Relaxed structures: HfSi2 on Si(001), with segregated As

The contact is strained to fit the semiconductor's face, in one or more orientations, and the learned potential PET-MAD chose the terminations. DFT then relaxed each cell, with the semiconductor's middle held.

A periodic cell with two interfaces (As2Hf16Si94), relaxed in r2SCAN:
112
Lattice="7.6929 0 0 0 7.6929 0 3.8397 -1.5534 36.176" pbc="T T T"
Si 3.846 1.923 0.68
Si 7.693 1.923 0.68
Si 3.846 5.77 0.68
Si 7.693 5.77 0.68
Si 1.923 1.923 2.04
Si 5.77 1.923 2.04
Si 1.923 5.77 2.04
Si 5.77 5.77 2.04
Si 1.923 0 3.4
Si 5.77 0 3.4
Si 1.923 3.846 3.4
Si 5.77 3.846 3.4
Si 3.846 0 4.76
Si 7.693 0 4.76
Si 3.846 3.846 4.76
Si 7.693 3.846 4.76
Si 3.854 5.788 6.089
Si 7.683 5.788 6.089
Si 3.864 1.899 6.156
Si 7.673 1.899 6.156
Si 5.769 5.818 7.421
Si 1.922 5.87 7.406
Si 1.922 1.785 7.514
Si 5.769 1.809 7.567
As 1.923 3.887 8.713
Si 5.769 3.873 8.674
Si 5.768 -0.13 9.04
Si 1.921 -0.1 9.066
Si 3.903 4.3 10.007
Si 7.634 4.3 10.008
Si 3.847 6.734 10.361
Si 7.688 6.735 10.359
Si 3.84 2.497 11.521
Si 7.696 2.497 11.52
Hf 1.922 0.496 11.896
Hf 5.768 0.499 11.902
Hf 3.83 5.172 12.694
Hf 7.707 5.173 12.694
Si 1.921 3.072 13.024
Si 5.769 3.076 13.015
Si 3.847 0.198 13.806
Si 7.69 0.198 13.805
Si 1.923 6.435 14.107
Si 5.768 6.421 14.099
Si 3.845 3.522 14.859
Si 7.692 3.52 14.859
Hf 1.923 1.457 15.324
Hf 5.767 1.458 15.32
Hf 7.692 6.056 16.048
Hf 3.845 6.059 16.051
Si 1.922 3.97 16.556
Si 5.768 3.972 16.555
Si 3.845 1.066 17.252
Si 7.692 1.063 17.25
Si 1.921 -0.384 17.597
Si 5.769 -0.384 17.595
Si 3.845 4.39 18.288
Si 7.691 4.39 18.289
Hf 5.769 2.323 18.786
Hf 9.613 2.324 18.788
Hf 3.846 -0.776 19.509
Hf 7.69 -0.777 19.506
Si 5.77 4.814 20.037
Si 9.611 4.815 20.037
Si 3.845 1.98 20.716
Si 7.691 1.97 20.708
Si 5.768 0.49 21.052
Si 9.614 0.489 21.05
Si 3.844 5.22 21.695
Si 7.692 5.208 21.7
Hf 5.768 3.141 22.296
Hf 9.613 3.141 22.296
Hf 3.844 0.032 22.851
Hf 7.691 0.062 22.882
Si 5.771 5.746 23.423
Si 9.611 5.747 23.423
As 3.844 2.497 24.285
Si 7.69 2.471 24.252
Si 3.844 6.067 24.912
Si 7.691 6.073 24.932
Si 7.689 0.554 25.835
Si 3.843 0.506 25.903
Si 7.688 4.038 26.015
Si 3.842 4.092 26.088
Si 5.786 0.448 27.244
Si 9.591 0.448 27.244
Si 5.787 4.155 27.384
Si 9.589 4.155 27.385
Si 5.763 6.177 28.622
Si 9.613 6.177 28.623
Si 5.766 2.265 28.745
Si 9.61 2.265 28.745
Si 3.841 6.152 30.016
Si 7.687 6.152 30.016
Si 3.841 2.283 30.083
Si 7.688 2.283 30.085
Si 3.84 0.37 31.416
Si 7.686 0.37 31.416
Si 3.84 4.216 31.416
Si 7.686 4.216 31.416
Si 5.763 0.37 32.776
Si 9.609 0.37 32.776
Si 5.763 4.216 32.776
Si 9.609 4.216 32.776
Si 5.763 2.293 34.136
Si 9.609 2.293 34.136
Si 5.763 6.14 34.136
Si 9.609 6.14 34.136
Si 3.84 2.293 35.496
Si 7.686 2.293 35.496
Si 3.84 6.139 35.496
Si 7.686 6.139 35.496

A periodic cell with two interfaces (As2Hf16Si86), relaxed in r2SCAN:
104
Lattice="7.6929 0 0 0 7.6929 0 1.9244 -1.931 33.6421" pbc="T T T"
Si 3.846 1.923 0.68
Si 7.693 1.923 0.68
Si 3.846 5.77 0.68
Si 7.693 5.77 0.68
Si 1.923 1.923 2.04
Si 5.77 1.923 2.04
Si 1.923 5.77 2.04
Si 5.77 5.77 2.04
Si 1.923 0 3.4
Si 5.77 0 3.4
Si 1.923 3.846 3.4
Si 5.77 3.846 3.4
Si 3.846 0 4.76
Si 7.693 0 4.76
Si 3.846 3.846 4.76
Si 7.693 3.846 4.76
Si 3.846 1.924 6.12
Si 7.692 1.928 6.118
Si 3.845 5.77 6.119
Si 7.692 5.766 6.117
Si 1.923 1.947 7.476
Si 5.768 1.946 7.475
Si 1.923 5.749 7.475
Si 5.768 5.748 7.475
Si 1.837 0.002 8.807
Si 5.855 0.001 8.807
Si 1.934 3.849 8.882
Si 5.759 3.848 8.881
As 3.846 0.002 10.261
Si 7.693 0.004 10.385
Si 3.847 3.85 10.369
Si 7.693 3.849 10.353
Hf 1.908 1.955 11.286
Hf 5.785 1.954 11.285
Hf 1.907 5.746 11.285
Hf 5.786 5.746 11.285
Si 1.929 0.005 13.278
Si 5.767 0.004 13.277
Si 3.847 1.918 13.292
Si 7.692 1.941 13.297
Si 1.909 3.851 13.296
Si 5.786 3.851 13.295
Si 3.846 5.785 13.291
Si 7.693 5.764 13.297
Hf 3.845 0.005 15.38
Hf 7.695 0.005 15.37
Hf 3.848 3.852 15.367
Hf 7.692 3.852 15.39
Si 1.923 1.928 16.025
Si 5.771 1.929 16.022
Si 1.923 5.776 16.026
Si 5.771 5.775 16.023
Si 3.847 1.93 17.587
Si 7.692 1.93 17.591
Si 3.847 5.775 17.588
Si 7.692 5.776 17.591
Hf 1.923 0.006 18.249
Hf 5.77 0.006 18.227
Hf 1.925 3.852 18.237
Hf 5.767 3.853 18.247
Si 3.86 0.005 20.327
Si 7.676 0.006 20.327
Si 1.923 1.94 20.332
Si 5.769 1.918 20.327
Si 3.84 3.852 20.346
Si 7.695 3.852 20.346
Si 1.923 5.766 20.332
Si 5.769 5.789 20.327
Hf 3.861 1.9 22.341
Hf 7.678 1.902 22.34
Hf 3.862 5.804 22.34
Hf 7.678 5.804 22.339
Si 5.77 3.849 23.245
Si 1.924 0.003 23.262
Si 5.77 0.003 23.28
As 1.924 3.849 23.371
Si 3.837 -0.004 24.755
Si 7.707 -0.003 24.752
Si 3.934 3.843 24.828
Si 7.608 3.844 24.827
Si 3.847 1.897 26.163
Si 7.695 1.897 26.161
Si 3.848 5.787 26.163
Si 7.695 5.788 26.162
Si 1.924 1.916 27.52
Si 5.771 1.912 27.522
Si 1.924 5.763 27.52
Si 5.771 5.767 27.523
Si 1.924 -0.008 28.882
Si 5.771 -0.008 28.882
Si 1.924 3.839 28.882
Si 5.771 3.839 28.882
Si 3.848 -0.008 30.242
Si 7.694 -0.008 30.242
Si 3.848 3.839 30.242
Si 7.694 3.839 30.242
Si 3.848 1.915 31.602
Si 7.694 1.915 31.602
Si 3.848 5.762 31.602
Si 7.694 5.762 31.602
Si 1.924 1.915 32.962
Si 5.771 1.915 32.962
Si 1.924 5.762 32.962
Si 5.771 5.762 32.962
